Relaxed point defects in BiNb2O6 (C2/m)

Each is one defect in a periodic cell, named by the atoms that it adds and removes. Nearby atoms may have rearranged, and its site needn't be the most stable one. Unless it was free, the lattice is the bulk crystal's, which may come from another functional.

One O vacancy (Bi8Nb16O47, net moment 1.9 μB), relaxed in r2SCAN:
71
Lattice="3.1742 -7.7775 -6.5229 -6.3483 0 13.0459 -3.7357 0 -13.0632" pbc="T T T"
O -2.588 -3.861 -15.162
Bi -3.727 -3.9 -13.038
Bi -3.813 0 -12.868
O -2.427 -5.587 -12.238
O -2.536 -1.718 -12.13
O 0.084 -5.926 -10.984
Nb -1.725 -5.837 -10.589
O -2.115 -3.856 -10.219
O -3.453 -5.797 -9.253
O -3.475 -1.954 -9.284
Nb -4.095 0 -9.11
Nb 1.125 -5.827 -9.025
Nb -3.915 -3.876 -8.977
O -0.693 -5.877 -8.569
O -5.762 -3.917 -8.639
Bi -6.298 0 -7.431
O -2.892 0 -7.412
O -3.201 -3.791 -7.298
Bi -1.864 -1.84 -6.716
Bi -1.818 -6.023 -6.483
Bi -6.901 -3.878 -6.515
O -0.513 -3.797 -5.824
O -5.601 -2.19 -5.715
O -5.71 -6.06 -5.608
O -3.035 -5.744 -4.486
O -3.09 -1.852 -4.461
Nb 0.158 -3.831 -4.151
Nb -4.899 -1.941 -4.066
Nb -4.814 -5.865 -3.936
O -0.272 -5.726 -3.858
O -0.227 -1.903 -3.752
O -5.327 0 -3.809
O -5.289 -3.921 -3.696
O -1.654 -3.789 -2.974
O -6.65 -5.824 -2.762
O -1.602 0 -2.783
O -6.627 -1.981 -2.73
Nb -1.857 -5.874 -2.513
Nb -7.089 -3.901 -2.454
Nb -2.049 -1.951 -2.502
Nb -7.148 0 -2.538
O -3.87 -5.806 -2.075
O -3.867 -1.9 -2.046
O -8.915 0 -2.01
O -1.355 -5.396 -0.81
O -6.375 -3.986 -0.775
O -1.313 -2.015 -0.817
O -6.144 0 -0.791
Bi -5.038 -5.937 -0.193
Bi -4.992 -1.755 0.04
O -3.687 -3.981 0.699
O -3.968 0 0.868
O -1.155 -3.922 2.023
O -6.209 -2.033 2.036
O -1.204 0 2.155
Nb -3.016 -3.947 2.372
Nb -7.988 -1.912 2.587
O -3.446 -2.052 2.665
O -3.401 -5.874 2.771
O -8.319 0 2.884
Nb -3.159 0 2.92
O -4.828 -3.988 3.549
O -5.292 0 3.598
Nb -5.031 -1.904 4.01
O -7.044 -1.971 4.448
O -4.487 -5.763 5.706
O -4.529 -2.382 5.713
O -6.93 0 7.26
O -4.329 -3.856 8.546
O -4.366 0 8.644
Nb -6.146 0 8.955
